Relaxed structures: amorphous In39Ga26Sn26Al9 oxide

A learned potential made each cell by melting and quenching, and DFT then relaxed it at 0 K.

A cell of the glass, with its volume free (Al3Ga10In15O62Sn10), relaxed in r2SCAN+rVV10:
100
Lattice="10.7392 0 0 0 10.7392 0 0 0 10.7392" pbc="T T T"
In 3.351 6.899 0.12
O 3.533 9.008 0.347
O 8.37 0.043 0.378
O 5.3 3.773 0.411
In 0.228 7.251 0.435
Ga 0.53 2.772 0.459
O 5.549 0.14 0.841
Ga 8.847 4.778 0.76
Al 7.72 9.135 0.817
O 5.166 6.594 0.872
O 1.016 9.18 0.946
In 3.4 2.936 0.955
O 2.766 0.891 1.097
In 6.85 1.79 1.306
Ga 6.222 5.071 1.487
O 7.772 6.234 1.514
O 9.267 8.531 1.472
In 10.256 10.697 1.547
O 10.331 5.591 1.575
O 1.639 3.742 1.72
O 7.692 3.674 1.784
O 10.218 2.016 1.882
O 1.967 6.836 2.102
O 6.825 8.753 2.325
Sn 4.124 0.263 2.403
O 4.843 2.247 2.487
Ga 1.743 8.673 2.748
In 5.143 7.49 2.761
O 3.627 9.04 2.833
O 7.856 0.89 2.935
Sn 8.573 7.366 3.033
Sn 1.079 5.177 3.102
O 5.469 5.365 3.127
O 0.543 10.055 3.271
In 9.101 2.613 3.561
O 10.45 7.175 3.704
Ga 7.053 10.244 3.844
O 2.893 1.051 3.951
O 2.805 4.463 4.05
O 5.234 10.506 4.01
O 10.464 4.103 4.213
In 4.001 2.816 4.395
O 8.356 8.942 4.405
O 7.674 6.304 4.585
O 7.377 3.31 4.678
Ga 6.411 4.911 4.663
O 2.196 8.516 4.684
O 5.291 7.887 4.821
In 1.177 0.489 4.902
Ga 3.994 9.228 4.907
O 10.047 1.454 5.098
O 1.33 5.915 5.229
Sn 0.501 7.777 5.42
O 4.848 4.561 5.631
Al 3.099 5.306 5.67
O 7.132 10.725 5.741
In 7.099 7.938 5.845
O 4.81 1.733 5.979
O 0.174 9.682 6.12
In 9.107 10.631 6.119
In 6.789 2.08 6.226
In 0.265 4.235 6.258
O 3.534 6.688 6.724
O 3.741 9.636 6.691
O 2.032 1.136 6.855
O 2.314 4.151 6.856
O 8.771 7.973 7.119
O 0.662 7.386 7.352
Sn 3.949 0.767 7.471
O 9.406 5.038 7.507
O 6.501 6.65 7.464
O 8.296 1.529 7.623
O 7.002 3.737 7.607
O 10.648 2.752 7.772
Al 4.819 6.501 7.881
In 2.531 8.218 7.927
In 0.603 0.853 8.33
Ga 10.303 8.595 8.295
O 5.873 0.037 8.409
Sn 8.281 6.447 8.399
O 9.458 10.285 8.36
Sn 8.876 3.337 8.547
Ga 2.96 3.815 8.506
O 4.347 2.51 8.571
O 4.413 5.094 8.875
O 4.405 7.872 8.932
O 1.164 9.526 8.913
O 3.405 0.006 9.237
Sn 7.725 0.259 9.172
Sn 5.881 3.668 9.234
O 9.531 7.455 9.615
O 1.723 6.785 9.745
O 7.658 5.034 9.78
O 7.262 2.201 9.925
Sn 5.013 9.632 9.915
O 2.12 3.258 10.007
O 6.956 8.962 9.973
O 9.835 3.661 10.324
O 0.572 0.966 10.424
Ga 2.099 10.305 10.586

A cell of the glass, with its volume free (Al4Ga10In14O62Sn10), relaxed in r2SCAN+rVV10:
100
Lattice="10.791 0 0 0 10.791 0 0 0 10.791" pbc="T T T"
Al 10.365 7.211 0.045
O 9.036 6.097 0.129
O 4.675 5.785 0.261
In 7.518 7.51 0.263
O 7.303 4.177 0.446
In 0.671 3.201 0.652
O 6.934 1.206 0.821
O 2.413 2.001 0.904
O 9.416 8.466 0.869
Sn 2.962 6.59 1.047
O 4.986 3.194 1.093
O 0.887 6.898 1.06
Ga 5.748 10.595 1.098
O 4.11 8.313 1.375
O 2.119 4.665 1.507
O 10.719 1.441 1.668
Sn 8.727 1.562 1.663
Sn 5.877 4.941 1.681
O 6.718 6.776 2.028
O 10.16 4.268 2.054
Sn 3.385 3.214 2.251
Al 9.837 9.282 2.328
O 8.557 10.495 2.315
O 0.713 9.722 2.501
In 0.677 5.848 2.824
O 5.622 10.064 2.886
Ga 1.111 0.798 3.023
O 2.441 7.238 2.963
O 4.268 4.952 3.094
In 5.369 7.954 3.089
Al 2.042 8.913 3.386
O 2.793 10.603 3.412
O 8.525 2.263 3.503
O 1.869 2.549 3.462
O 6.864 4.378 3.491
O 4.606 2.251 3.618
Sn 8.879 4.263 3.591
O 9.561 6.143 3.877
O 9.443 8.853 4.039
In 7.716 10.134 4.199
Sn 4.476 0.402 4.403
O 1.762 5.241 4.598
O 0.217 0.822 4.732
O 6.458 0.804 4.722
Ga 5.869 3.209 4.667
O 4.577 7.236 4.798
O 6.965 8.273 4.791
Ga 1.26 3.472 4.925
O 10.196 3.605 4.994
Ga 3.734 5.62 4.972
Ga 8.623 7.333 5.018
O 1.35 8.506 4.951
Ga 9.629 1.91 5.504
O 3.957 9.816 5.741
In 10.674 9.781 5.715
O 4.803 4.286 5.813
O 8.727 0.359 6.017
O 7.25 2.991 6.019
In 1.15 6.829 6.13
O 4.783 1.539 6.269
O 8.046 6.063 6.293
O 9.895 7.884 6.457
O 1.831 3.011 6.572
In 5.325 8.186 6.559
Sn 6.748 1.097 6.732
O 3.008 6.255 6.708
O 6.535 9.912 7.184
In 6.677 4.749 7.267
O 0.092 5.478 7.323
O 10.015 2.51 7.366
O 1.223 9.891 7.384
Ga 3.101 10.282 7.354
In 3.773 2.892 7.458
O 5.579 6.462 7.807
Sn 9.22 6.546 7.943
Sn 0.803 3.78 8.194
O 4.055 8.922 8.175
O 3.215 1.038 8.401
O 5.555 3.389 8.502
O 7.531 1.224 8.673
O 8.323 4.816 8.66
In 3.78 5.977 8.691
O 2.704 4.152 8.841
O 7.915 7.735 8.949
In 7.571 9.77 8.949
Sn 9.636 1.494 8.996
Ga 0.551 9.392 9.045
O 10.698 7.653 9.165
O 9.674 10.326 9.158
O 0.809 1.962 9.482
O 10.687 4.423 9.909
O 2.739 7.235 9.933
Ga 2.54 0.968 10.152
In 3.836 9.057 10.209
O 1.839 10.006 10.203
In 6.185 2.603 10.258
Al 8.859 4.459 10.333
O 9.067 2.54 10.625
O 6.457 9.295 10.702
O 4.358 0.271 10.773

A cell of the glass, with its volume free (Al3Ga10In15O62Sn10), relaxed in r2SCAN+rVV10:
100
Lattice="10.69 0 0 0 10.69 0 0 0 10.69" pbc="T T T"
O 5.236 5.956 0.11
O 8.576 9.531 0.236
Al 0.7 0.931 0.35
O 3.067 4.343 0.448
O 10.064 2.243 0.48
O 7.148 3.932 0.804
O 2.062 1.929 0.94
O 2.307 6.774 0.867
O 10.166 7.434 0.897
In 6.072 7.72 0.933
In 0.938 3.817 0.984
In 1.225 8.517 1.151
O 4.851 9.434 1.157
O 7.456 0.694 1.457
O 0.171 10.393 1.477
O 4.983 2.385 1.704
In 8.588 6.279 1.939
In 8.586 2.654 1.951
O 9.818 4.535 1.992
Ga 8.522 9.849 2.034
In 5.549 0.412 2.409
Ga 5.973 4.128 2.381
O 7.421 8.388 2.515
In 3.04 5.737 2.563
O 6.475 6 2.584
In 3.142 2.463 2.88
O 1.683 4.003 2.932
O 3.966 7.552 2.988
O 3.507 0.433 3.07
O 10.055 1.777 3.164
Ga 0.356 0.015 3.291
O 4.332 4.311 3.308
O 1.495 8.999 3.276
O 7.351 3.414 3.491
Ga 3.454 9.309 3.539
O 9.421 9.861 3.619
O 9.469 6.649 3.75
In 0.017 5.035 3.89
In 5.726 7.321 4.101
O 5.302 9.416 4.12
O 6.338 1.076 4.277
O 1.76 6.244 4.331
O 1.15 1.009 4.718
In 8.727 8.294 4.772
Al 10.339 2.035 4.863
Ga 1.408 7.992 4.994
Sn 7.166 2.555 5.354
O 10.375 3.695 5.355
O 2.854 9.204 5.398
O 7.172 7.08 5.646
O 8.922 1.496 5.777
Sn 5.76 10.523 5.768
O 5.359 3.631 5.859
O 4.522 6.59 5.866
O 10.484 8.091 5.857
In 2.831 5.44 6.047
O 7.61 9.601 6.034
Ga 2.23 0.193 6.087
O 3.912 0.958 6.057
O 7.944 4.203 6.232
O 2.581 3.426 6.385
In 6.228 5.386 6.497
O 2.019 7.286 6.812
O 6.288 1.426 6.979
Al 9.524 4.188 7.001
O 0.701 10.465 7.028
O 5.302 9.007 7.057
Ga 3.601 8.233 7.202
Sn 4.484 2.508 7.297
O 0.214 5.305 7.254
Ga 0.134 7.156 7.448
In 9.494 0.57 7.614
Sn 7.132 8.223 7.574
O 10.37 2.721 7.769
O 8.924 7.178 8.04
Sn 1.528 3.673 8.141
O 3.074 9.943 8.058
O 2.9 5.172 8.306
O 6.339 6.386 8.27
O 8.369 9.663 8.495
O 2.97 2.246 8.7
O 8.527 4.369 8.819
Ga 1.332 9.898 8.767
O 5.366 3.642 8.957
O 0.461 8.213 9.021
O 8.253 1.574 9.128
O 3.742 7.763 9.115
O 0.222 0.515 9.425
Ga 9.512 2.963 9.527
O 6.196 8.964 9.633
O 0.463 4.159 9.745
Sn 6.818 4.989 9.746
O 5.233 0.755 9.863
Sn 9.273 7.982 9.873
Sn 4.186 9.659 9.873
Sn 7.244 0.089 9.959
Sn 3.393 6.012 10.016
In 4.128 2.588 10.471
O 2.259 9.879 10.57
O 7.798 6.684 10.67

A cell of the glass, with its volume free (Al3Ga10In15O62Sn10), relaxed in r2SCAN+rVV10:
100
Lattice="10.7488 0 0 0 10.7488 0 0 0 10.7488" pbc="T T T"
O 1.388 3.502 0.006
Al 0.556 5.061 0.019
Ga 2.871 10.552 0.111
O 10.063 7.939 0.274
In 8.718 9.645 0.291
In 5.697 0.164 0.413
O 4.691 7.007 0.388
O 4.054 1.758 0.628
O 1.753 6.223 0.63
O 6.703 9.07 0.65
In 8.031 2.296 0.767
Ga 1.086 7.968 0.766
Ga 8.776 6.716 1.062
O 1.536 0.479 1.241
O 9.957 5.206 1.191
In 3.534 5.443 1.605
O 4.118 9.735 1.623
O 6.919 6.232 1.728
O 10.398 2.289 1.781
O 6.387 1.376 1.94
Sn 5.55 8.054 1.909
O 8.999 10.705 2.061
O 8.072 3.539 2.369
O 2.801 3.651 2.489
O 1.101 8.666 2.478
O 5.257 4.158 2.583
O 8.713 7.921 2.583
Sn 4.471 2.291 2.661
Ga 1.093 1.451 2.831
Sn 10.039 3.973 2.843
O 4.122 6.956 2.943
Sn 6.924 4.893 3.345
Sn 10.065 9.307 3.272
In 2.718 9.827 3.259
O 2.941 1.167 3.429
O 0.752 5.291 3.602
In 7.461 0.811 3.688
O 5.915 8.798 3.799
O 0.51 0.042 4.037
O 0.594 2.806 4.094
Ga 2.036 4.005 4.141
O 8.901 5.117 4.132
O 5.559 1.669 4.354
O 8.788 2.196 4.6
O 6.512 6.432 4.598
Ga 4.558 7.65 4.623
O 8.558 10.025 4.628
In 7.905 7.999 4.679
O 10.164 7.813 4.811
Al 0.124 6.198 5.026
O 3.127 8.798 4.967
O 3.321 3.831 5.417
O 6.803 4.038 5.403
In 10.187 1.055 5.626
Ga 8.701 3.851 5.63
O 1.767 6.238 5.77
O 4.508 6.581 6.124
In 5.157 2.566 6.185
O 10.127 5.159 6.317
Sn 6.284 5.732 6.628
O 0.938 2.05 6.68
In 1.982 8.124 6.72
O 7.666 7.357 6.796
Sn 3.202 5.182 6.95
O 3.947 0.99 7.114
O 9.24 2.878 7.147
O 1.182 10.156 7.137
O 9.162 0.159 7.246
O 5.026 4.306 7.441
Ga 2.14 0.993 7.503
O 6.687 1.834 7.644
O 6.212 9.819 7.64
In 0.36 3.789 7.676
O 10.729 7.817 7.73
O 3.612 8.885 7.731
O 7.737 4.975 7.837
Al 4.55 10.295 7.928
O 2.466 3.64 8.145
Ga 7.563 0.236 8.202
In 9.287 6.414 8.26
O 2.511 6.474 8.274
Ga 6.894 8.194 8.316
Sn 10.318 9.639 8.256
Sn 7.876 3.142 8.606
O 5.673 6.86 8.605
O 8.362 9.116 8.95
O 10.633 5.138 9.161
O 2.184 1.226 9.41
In 3.687 7.652 9.431
O 4.398 10.388 9.686
O 9.369 2.641 9.892
Sn 3.163 3.024 9.977
O 8.036 6.557 10.05
O 10.385 10.535 9.987
O 7.483 0.662 10.089
O 6.831 3.566 10.246
In 6.176 5.561 10.33
O 2.177 8.88 10.349
O 4.203 4.594 10.505
In 0.324 1.626 10.625

A cell of the glass, with its volume free (Al4Ga9In15O62Sn10), relaxed in r2SCAN+rVV10:
100
Lattice="10.7337 0 0 0 10.7337 0 0 0 10.7337" pbc="T T T"
O 3.382 6.57 0.019
O 7.839 3.013 0.15
O 4.974 8.698 0.089
O 7.828 8.133 0.452
Al 0.608 7.693 0.728
In 9.932 3.759 0.8
In 4.749 0.201 0.904
Ga 9.031 9.452 0.931
O 6.382 5.483 1.085
O 1.976 8.784 1.196
O 1.101 6.034 1.316
In 4.871 6.984 1.406
O 9.81 1.845 1.525
O 4.517 2.338 1.524
In 7.786 1.326 1.692
In 8.326 6.524 1.715
O 1.527 0.726 1.813
O 10.046 7.94 2.005
O 6.389 10.528 2.106
In 5.522 3.915 2.451
O 9.253 4.825 2.525
Ga 2.028 5.471 2.739
O 9.091 10.335 2.657
O 3.923 5.419 2.757
O 3.807 10.614 2.836
In 3.006 1.995 2.903
Sn 10.69 0.904 3.05
O 7.166 2.745 3.042
O 1.595 3.71 3.176
O 5.183 8.008 3.213
In 2.305 8.96 3.175
O 7.811 7.674 3.418
O 1.845 6.961 3.843
Sn 5.45 9.963 3.843
O 6.551 5.143 3.913
Sn 9.465 8.702 3.951
Sn 8.373 3.962 4.098
O 0.481 9.873 4.089
O 9.885 2.311 4.218
O 4.354 3.095 4.323
Ga 6.357 6.971 4.42
O 1.707 1.472 4.559
O 6.494 0.687 4.801
Sn 0.77 3.306 5.045
O 3.15 9.31 4.963
In 3.906 5.03 5.083
O 10.134 7.387 5.319
O 9.896 4.617 5.395
Ga 1.094 6.676 5.53
O 8.459 9.391 5.627
In 5.795 2.523 5.717
O 1.886 4.926 5.661
O 4.722 6.847 5.663
O 5.642 9.17 5.766
O 7.726 3.241 5.884
In 1.696 10.571 5.913
O 7.401 6.577 5.957
Al 3.897 8.53 6.412
Ga 6.962 10.419 6.369
Ga 8.632 7.827 6.697
O 0.353 2.47 6.839
O 5.064 4.418 6.808
O 2.046 7.648 6.796
Sn 9.221 3.775 7.172
O 0.31 9.846 7.246
O 3.361 10.233 7.19
O 5.828 1.165 7.293
Sn 5.971 6.452 7.4
O 3.372 2.489 7.95
O 9.876 7.466 8.008
O 4.531 7.91 7.994
O 7.881 10.46 8.031
O 7.237 7.865 8.113
Ga 0.883 8.238 8.162
In 9.853 0.38 8.326
O 10.626 4.679 8.279
O 8.049 5.12 8.255
Sn 4.151 0.761 8.441
O 8.906 2.242 8.38
Al 4.373 4.04 8.467
In 1.376 3.06 8.666
O 2.789 4.72 8.874
O 5.44 5.62 9.132
Al 9.8 6.03 9.064
In 7.153 1.598 9.196
O 5.694 3.149 9.335
O 2.149 9.007 9.326
O 0.692 1.109 9.427
Ga 3.68 7.999 9.619
O 5.666 0.209 9.695
In 6.856 9.15 9.66
O 0.617 6.818 9.81
Sn 7.012 4.646 10
O 3.234 0.609 10.279
Ga 1.91 5.444 10.353
O 8.96 5.536 10.595
O 10.557 9.305 10.591
O 8.152 0.095 10.653
O 1.052 3.772 10.654
Sn 1.483 10.496 10.694

A cell of the glass, with its volume free (Al3Ga10In15O62Sn10), relaxed in r2SCAN+rVV10:
100
Lattice="10.8369 0 0 0 10.8369 0 0 0 10.8369" pbc="T T T"
O 3.595 3.933 0.106
O 5.371 9.85 0.061
O 10.409 10.555 0.297
O 5.554 5.818 0.4
O 2.662 10.057 0.448
Sn 7.444 4.931 0.461
In 0.119 5.661 0.791
Sn 2.357 8.059 0.806
Ga 1.251 0.309 0.917
O 4.371 1.357 0.901
In 9.882 8.625 1.157
O 0.873 3.734 1.303
O 6.628 3.291 1.405
O 7.806 8.751 1.358
Ga 4.43 10.378 1.538
O 1.885 6.359 1.72
O 4.181 8.208 1.847
O 8.938 1.652 1.944
In 4.365 3.151 1.907
O 7.227 6.068 2.269
Sn 5.238 6.586 2.31
O 1.015 8.882 2.27
O 9.911 6.793 2.372
O 6.331 0.163 2.567
O 0.88 0.644 2.712
Sn 7.125 2.01 2.904
O 4.385 4.918 2.938
Ga 7.479 9.65 2.89
Ga 1.341 3.548 3.036
O 3.482 10.651 3.06
O 2.879 2.59 3.356
O 9.256 10.063 3.384
In 0.922 7.048 3.582
Ga 1.818 10.027 3.647
Sn 10.001 1.141 3.694
Ga 8.487 6.566 3.651
O 5.401 2.47 3.843
O 1.315 5.098 4.089
O 0.094 2.815 4.227
O 7.42 8.267 4.153
O 5.036 6.846 4.386
Sn 3.852 1.162 4.542
O 8.238 1.844 4.587
O 1.892 8.488 4.723
O 8.255 5.183 4.762
O 10.039 7.406 4.941
In 4.793 4.692 4.963
O 5.066 10.233 5.139
O 2.172 0.228 5.301
In 9.035 9.325 5.406
Sn 5.729 8.284 5.61
O 10.014 0.368 5.703
In 1.08 3.951 5.797
O 3.142 4.057 6.059
O 4.351 1.839 6.378
Al 7.692 5.329 6.388
O 6.155 4.279 6.518
In 2.433 9.323 6.548
O 6.78 6.884 6.594
O 7.191 9.527 6.612
Ga 10.538 6.998 6.71
In 5.797 0.335 6.847
Sn 9.067 1.805 6.763
O 4.203 8.311 7.03
O 0.087 2.637 7.107
O 0.555 5.376 7.181
O 9.738 8.691 7.246
O 8.467 3.74 7.323
Al 3.819 3.225 7.522
O 7.242 1.615 7.565
O 8.975 6.163 7.571
O 1.252 7.81 7.618
Al 6.727 3.346 7.965
In 7.898 7.933 8.081
O 3.877 5.005 8.31
O 1.559 10.351 8.25
Sn 1.011 1.379 8.399
O 2.419 2.746 8.541
In 2.175 6.148 8.481
O 4.647 10.73 8.483
O 9.855 0.879 8.644
O 5.164 2.771 8.707
In 9.796 4.622 8.797
In 10.805 9.179 9.006
In 4.526 8.767 9.136
O 6.749 4.533 9.385
O 6.422 8.065 9.442
Ga 4.863 4.786 9.826
O 0.921 4.887 9.756
O 8.902 8.833 9.811
O 3.184 7.408 9.902
In 5.401 1.099 9.997
O 9.057 3.223 10.261
O 7.432 0.477 10.371
O 1.08 1.701 10.468
Ga 1.903 3.418 10.483
O 9.107 5.792 10.612
O 0.514 7.838 10.622
Ga 7.198 9.384 10.56
Sn 9.208 1.316 10.651
